Relaxed structures from a DFT study of Au at the coincidence interface of Cu(111) with bcc Ta(110)

They can include metastable forms and reference structures, such as a clean host or a free molecule. Learned potentials proposed many of the starting structures, and made any amorphous part.

A periodic cell (AuCu97Ta40), relaxed in r2SCAN with the first 24 atoms held:
138
Lattice="7.5846 4.379 0 -2.5282 8.7579 0 0.9129 1.7468 23.9855" pbc="T T T"
Ta 0.338 3.872 20.048
Ta 3.619 4.77 20.002
Ta 6.896 5.652 20.015
Ta 4.634 7.392 20.05
Ta -0.975 8.268 20.037
Ta 0.043 10.903 19.997
Ta 3.338 11.817 20.033
Ta 1.357 6.507 20.109
Ta 2.33 9.189 20.098
Ta 5.619 10.016 20.083
Cu 1.108 2.26 22.237
Cu 2.27 4.449 22.222
Cu 5.094 4.63 22.236
Cu 1.385 11.192 22.22
Cu 3.554 6.615 22.31
Cu 6.22 6.824 22.319
Cu 0.084 9.008 22.298
Cu 5.026 13.202 22.303
Cu 4.904 8.844 22.408
Cu 3.815 10.988 22.425
Cu 6.289 11.154 22.401
Cu 7.389 9.021 22.455
Cu 1.112 6.769 22.619
Cu 2.482 8.844 22.604
Cu 2.808 2.079 0.333
Cu 0.251 2.033 0.406
Cu 4.065 4.236 0.397
Cu 6.59 4.226 0.386
Cu -0.971 8.661 0.372
Cu 2.806 10.802 0.411
Cu 1.523 4.198 0.495
Cu 2.804 6.369 0.548
Cu 5.311 6.408 0.498
Cu 1.531 8.64 0.502
Cu 4.075 8.588 0.506
Cu 5.352 10.828 0.451
Cu -1.029 4.232 0.587
Cu 0.247 6.451 0.599
Cu 1.556 1.326 2.456
Cu 0.269 3.483 2.544
Cu 2.819 3.499 2.49
Cu 5.344 3.499 2.47
Cu 4.063 5.668 2.543
Cu 6.607 5.681 2.492
Cu 1.533 10.084 2.502
Cu 4.053 10.059 2.513
Cu 5.34 12.268 2.478
Cu -1.027 5.685 2.598
Cu 1.516 5.667 2.582
Cu 0.25 7.897 2.565
Cu 2.771 7.864 2.553
Cu 5.298 7.856 2.578
Cu 0.292 0.57 4.534
Cu 1.558 2.768 4.549
Cu 5.337 4.945 4.545
Cu 4.069 11.496 4.542
Cu 4.081 2.765 4.553
Cu 0.243 4.936 4.627
Cu 2.794 4.946 4.594
Cu -1.019 7.132 4.628
Cu 1.497 7.123 4.626
Cu 4.018 7.13 4.606
Cu 6.584 7.133 4.575
Cu 0.266 9.335 4.588
Cu 2.776 9.309 4.59
Cu 5.289 9.304 4.638
Cu 6.603 4.154 6.542
Cu 0.315 2.046 6.553
Cu 2.82 2.029 6.621
Cu 1.524 4.226 6.642
Cu 4.068 4.22 6.61
Cu 5.276 6.423 6.577
Cu 2.799 10.738 6.617
Cu 0.234 6.382 6.71
Cu 2.752 6.397 6.691
Cu -1.001 8.577 6.668
Cu 1.51 8.558 6.678
Cu 4.015 8.567 6.723
Cu 6.564 8.578 6.685
Cu 5.301 10.74 6.703
Cu 2.783 3.525 8.648
Au 6.598 5.653 8.629
Cu 2.775 12.135 8.616
Cu 0.292 3.529 8.72
Cu 4.009 5.7 8.704
Cu 1.528 9.98 8.685
Cu -0.951 10.07 8.677
Cu -0.999 5.66 8.804
Cu 1.511 5.668 8.805
Cu 0.252 7.833 8.779
Cu 5.307 7.909 8.787
Cu 4.021 9.992 8.831
Cu 5.314 12.15 8.756
Cu 2.767 7.82 8.869
Cu 1.431 11.463 10.594
Cu 5.288 4.775 10.655
Cu 1.58 2.805 10.788
Cu 6.667 7.005 10.83
Cu 0.12 9.361 10.763
Cu 0.274 4.834 10.908
Cu 2.91 5.029 10.858
Cu -1.07 7.171 10.876
Cu 4.221 7.187 10.945
Cu 5.386 9.37 10.937
Cu 3.892 11.388 10.926
Cu 5.245 13.621 10.862
Cu 1.41 7.034 10.983
Cu 2.6 9.217 10.994
Ta 0.938 1.723 13.129
Ta 5.298 5.305 13.114
Ta 1.792 11.374 13.096
Ta 1.927 4.342 13.155
Ta -0.287 6.128 13.189
Ta 2.948 6.965 13.197
Ta 6.269 7.928 13.176
Ta 0.751 8.728 13.167
Ta 3.992 9.596 13.201
Ta 5.018 12.225 13.171
Ta 3.62 4.786 15.409
Ta 6.904 5.679 15.422
Ta -0.933 8.291 15.444
Ta 0.084 10.915 15.393
Ta 3.361 11.805 15.434
Ta 0.333 3.922 15.455
Ta 1.344 6.541 15.487
Ta 4.615 7.416 15.467
Ta 2.354 9.172 15.48
Ta 5.632 10.047 15.479
Ta 0.961 1.717 17.723
Ta 1.971 4.348 17.739
Ta 5.248 5.222 17.724
Ta 1.707 11.35 17.726
Ta -0.305 6.088 17.803
Ta 2.971 6.979 17.789
Ta 6.262 7.845 17.768
Ta 0.703 8.72 17.777
Ta 3.983 9.607 17.797
Ta 5.003 12.228 17.753

A slab (AuCu98Ta40), relaxed in r2SCAN with the first 24 atoms held:
139
Lattice="7.5846 4.379 0 -2.5282 8.7579 0 0 0 34.55" pbc="T T F"
Ta 2.571 2.145 13.294
Ta 0.338 3.872 13.345
Ta 3.619 4.77 13.299
Ta 6.896 5.652 13.312
Ta 4.634 7.392 13.348
Ta -0.975 8.268 13.334
Ta 3.338 11.817 13.331
Ta 1.357 6.507 13.406
Ta 2.33 9.189 13.396
Ta 5.619 10.016 13.38
Cu 1.108 2.26 15.534
Cu 3.913 2.434 15.518
Cu 2.27 4.449 15.52
Cu 5.094 4.63 15.534
Cu 7.554 4.444 15.601
Cu 3.554 6.615 15.607
Cu 6.22 6.824 15.617
Cu 0.084 9.008 15.596
Cu -1.296 6.775 15.698
Cu 4.904 8.844 15.705
Cu 3.815 10.988 15.722
Cu -0.196 4.642 15.753
Cu 1.112 6.769 15.916
Cu 2.482 8.844 15.901
Au 6.89 5.652 4.487
Ta 6.266 7.797 6.45
Ta 4.989 12.259 6.449
Ta 1.065 1.743 6.474
Ta 4.215 2.547 6.495
Ta 1.982 4.37 6.496
Ta 5.131 5.175 6.474
Ta -0.358 6.071 6.498
Ta 2.97 6.984 6.51
Ta 0.698 8.69 6.509
Ta 4.028 9.605 6.499
Ta 0.312 3.897 8.709
Ta 6.891 5.649 8.679
Ta 1.313 6.524 8.74
Ta 4.62 7.401 8.726
Ta -0.952 8.274 8.723
Ta 2.356 9.151 8.738
Ta 5.627 10.027 8.737
Ta 3.357 11.781 8.705
Ta 2.616 2.145 8.753
Ta 3.579 4.773 8.754
Ta 0.954 1.704 11.029
Ta 4.239 2.578 11.036
Ta 1.955 4.343 11.038
Ta 5.242 5.215 11.032
Ta 5 12.222 11.05
Ta -0.318 6.077 11.088
Ta 2.968 6.977 11.077
Ta 6.254 7.831 11.059
Ta 0.7 8.701 11.075
Ta 3.988 9.597 11.081
Cu 3.726 3.844 17.624
Cu -0.077 1.615 17.683
Cu 2.477 1.67 17.659
Cu 1.169 3.799 17.703
Cu 6.256 3.813 17.702
Cu 4.982 6.001 17.691
Cu -1.31 8.219 17.735
Cu 2.443 5.965 17.789
Cu 3.728 8.139 17.84
Cu 6.231 8.173 17.793
Cu 2.457 10.407 17.786
Cu 5.001 10.358 17.796
Cu -0.106 5.995 17.875
Cu 1.171 8.217 17.88
Cu 1.206 0.914 19.777
Cu -0.06 3.079 19.808
Cu 2.473 3.102 19.762
Cu 4.987 3.107 19.793
Cu 3.735 5.273 19.797
Cu 6.262 5.281 19.781
Cu 3.709 9.65 19.846
Cu 1.183 9.68 19.843
Cu 4.984 11.851 19.805
Cu -1.353 5.256 19.876
Cu 1.191 5.259 19.85
Cu 2.447 7.449 19.873
Cu 4.989 7.444 19.851
Cu -0.092 7.467 19.876
Cu 1.206 2.369 21.861
Cu 3.725 2.378 21.875
Cu -0.074 4.544 21.905
Cu 2.466 4.552 21.878
Cu 4.996 4.56 21.868
Cu 7.521 4.559 21.861
Cu -1.351 6.738 21.907
Cu 1.182 6.734 21.916
Cu 3.72 6.733 21.902
Cu 6.258 6.739 21.885
Cu -0.077 8.939 21.894
Cu 2.446 8.931 21.906
Cu 4.971 8.922 21.911
Cu 3.718 11.126 21.88
Cu -0.063 1.63 23.939
Cu 2.461 1.634 23.946
Cu 1.198 3.817 23.949
Cu 3.728 3.823 23.945
Cu 6.254 3.822 23.94
Cu -0.08 6.003 23.968
Cu 2.455 6.003 23.96
Cu 4.989 6.006 23.952
Cu -1.338 8.199 23.954
Cu 1.186 8.196 23.965
Cu 3.713 8.192 23.966
Cu 6.246 8.193 23.962
Cu 2.455 10.39 23.952
Cu 4.976 10.384 23.962
Cu 1.193 0.904 26.007
Cu -0.071 3.091 26.009
Cu 2.459 3.094 26.007
Cu 4.986 3.094 26.006
Cu -1.343 5.278 26.02
Cu 1.189 5.279 26.016
Cu 3.721 5.282 26.012
Cu 6.252 5.282 26.005
Cu -0.078 7.47 26.02
Cu 2.45 7.468 26.02
Cu 4.98 7.469 26.017
Cu 1.19 9.662 26.013
Cu 3.714 9.659 26.017
Cu 4.981 11.85 26.011
Cu 1.192 2.366 28.049
Cu 4.984 4.556 28.049
Cu 7.512 4.556 28.049
Cu 3.72 2.366 28.051
Cu -0.076 4.553 28.057
Cu 2.455 4.554 28.053
Cu -1.34 6.744 28.059
Cu 1.187 6.742 28.061
Cu 3.717 6.743 28.058
Cu 6.247 6.744 28.051
Cu -0.074 8.934 28.055
Cu 2.452 8.933 28.059
Cu 4.979 8.932 28.06
Cu 3.718 11.124 28.054

A slab (AuCu97Ta40), relaxed in r2SCAN with the first 24 atoms held:
138
Lattice="7.5846 4.379 0 -2.5282 8.7579 0 0 0 34.55" pbc="T T F"
Ta 2.571 2.145 13.294
Ta 0.338 3.872 13.345
Ta 3.619 4.77 13.299
Ta 6.896 5.652 13.312
Ta 4.634 7.392 13.348
Ta -0.975 8.268 13.334
Ta 3.338 11.817 13.331
Ta 1.357 6.507 13.406
Ta 2.33 9.189 13.396
Ta 5.619 10.016 13.38
Cu 1.108 2.26 15.534
Cu 3.913 2.434 15.518
Cu 2.27 4.449 15.52
Cu 5.094 4.63 15.534
Cu 7.554 4.444 15.601
Cu 3.554 6.615 15.607
Cu 6.22 6.824 15.617
Cu 0.084 9.008 15.596
Cu -1.296 6.775 15.698
Cu 4.904 8.844 15.705
Cu 3.815 10.988 15.722
Cu -0.196 4.642 15.753
Cu 1.112 6.769 15.916
Cu 2.482 8.844 15.901
Ta 0.952 1.709 6.492
Ta 4.237 2.573 6.496
Ta 1.96 4.339 6.497
Ta 5.246 5.204 6.493
Ta -0.319 6.083 6.508
Ta 2.973 6.964 6.508
Ta 6.254 7.835 6.501
Ta 0.695 8.706 6.506
Ta 3.989 9.587 6.51
Ta 5.001 12.214 6.5
Ta 2.593 2.143 8.71
Ta 0.313 3.899 8.724
Ta 3.603 4.772 8.711
Ta 6.891 5.647 8.71
Ta 1.327 6.524 8.742
Ta 4.612 7.401 8.732
Ta -0.943 8.271 8.73
Ta 2.342 9.148 8.741
Ta 5.628 10.025 8.743
Ta 3.356 11.774 8.72
Ta 0.956 1.705 11.029
Ta 4.232 2.578 11.036
Ta 1.962 4.341 11.038
Ta 5.241 5.211 11.032
Ta -0.312 6.075 11.094
Ta 2.967 6.973 11.076
Ta 6.252 7.835 11.063
Ta 0.702 8.704 11.075
Ta 3.982 9.597 11.085
Ta 5.003 12.216 11.053
Cu 3.726 3.844 17.624
Cu -0.077 1.616 17.683
Cu 2.477 1.67 17.66
Cu 1.169 3.8 17.703
Cu 6.255 3.814 17.703
Cu 4.982 6.002 17.691
Cu -1.31 8.219 17.736
Cu 2.443 5.966 17.789
Cu 3.728 8.14 17.841
Cu 6.231 8.174 17.793
Cu 2.457 10.407 17.787
Cu 5 10.359 17.797
Cu -0.107 5.996 17.875
Cu 1.171 8.217 17.88
Cu 1.205 0.915 19.778
Cu -0.061 3.081 19.808
Cu 2.473 3.103 19.762
Cu 4.986 3.108 19.796
Cu 1.191 5.26 19.85
Cu 3.735 5.274 19.797
Cu 6.261 5.282 19.782
Cu 1.182 9.681 19.844
Cu 3.708 9.651 19.848
Cu 4.982 11.852 19.807
Cu -1.354 5.258 19.877
Cu 4.988 7.446 19.851
Cu -0.093 7.468 19.877
Cu 2.446 7.451 19.873
Cu 1.205 2.37 21.86
Cu 3.724 2.378 21.876
Cu -0.074 4.545 21.905
Cu 2.466 4.553 21.877
Cu 4.996 4.561 21.87
Cu 7.519 4.559 21.864
Cu -1.353 6.739 21.909
Cu 1.181 6.735 21.915
Cu 3.719 6.735 21.902
Cu 6.257 6.74 21.884
Cu -0.08 8.939 21.895
Cu 2.445 8.933 21.908
Cu 4.971 8.925 21.913
Cu 3.716 11.127 21.884
Cu -0.065 1.632 23.939
Cu 2.458 1.634 23.946
Cu 1.197 3.817 23.946
Cu 3.726 3.824 23.944
Cu 6.252 3.823 23.948
Cu -0.082 6.004 23.966
Cu 2.454 6.005 23.959
Cu 4.988 6.009 23.952
Cu -1.339 8.2 23.956
Cu 1.183 8.197 23.965
Cu 3.712 8.193 23.966
Cu 6.245 8.195 23.96
Cu 2.454 10.391 23.96
Cu 4.975 10.386 23.971
Cu 1.191 0.908 26.008
Cu -0.073 3.093 26.003
Cu 2.457 3.097 26.005
Cu 4.975 3.102 26.008
Cu -1.341 5.278 26.025
Cu 1.187 5.28 26.009
Cu 3.719 5.285 26.009
Cu 6.251 5.285 26.008
Cu -0.078 7.47 26.021
Cu 2.447 7.471 26.016
Cu 4.98 7.471 26.018
Cu 3.713 9.649 26.02
Cu 1.186 9.663 26.015
Cu 4.991 11.857 26.015
Cu 1.186 2.378 28.048
Cu -0.048 0.223 28.072
Cu 3.663 2.371 28.071
Cu -0.067 4.549 28.055
Cu 2.445 4.562 28.05
Cu 4.955 4.605 28.069
Cu -1.288 6.742 28.084
Cu 1.191 6.734 28.059
Cu 3.711 6.744 28.056
Cu 6.251 6.748 28.051
Cu -0.076 8.936 28.056
Cu 2.424 8.89 28.08
Cu 5.006 8.89 28.084
Au 3.715 11.126 28.279
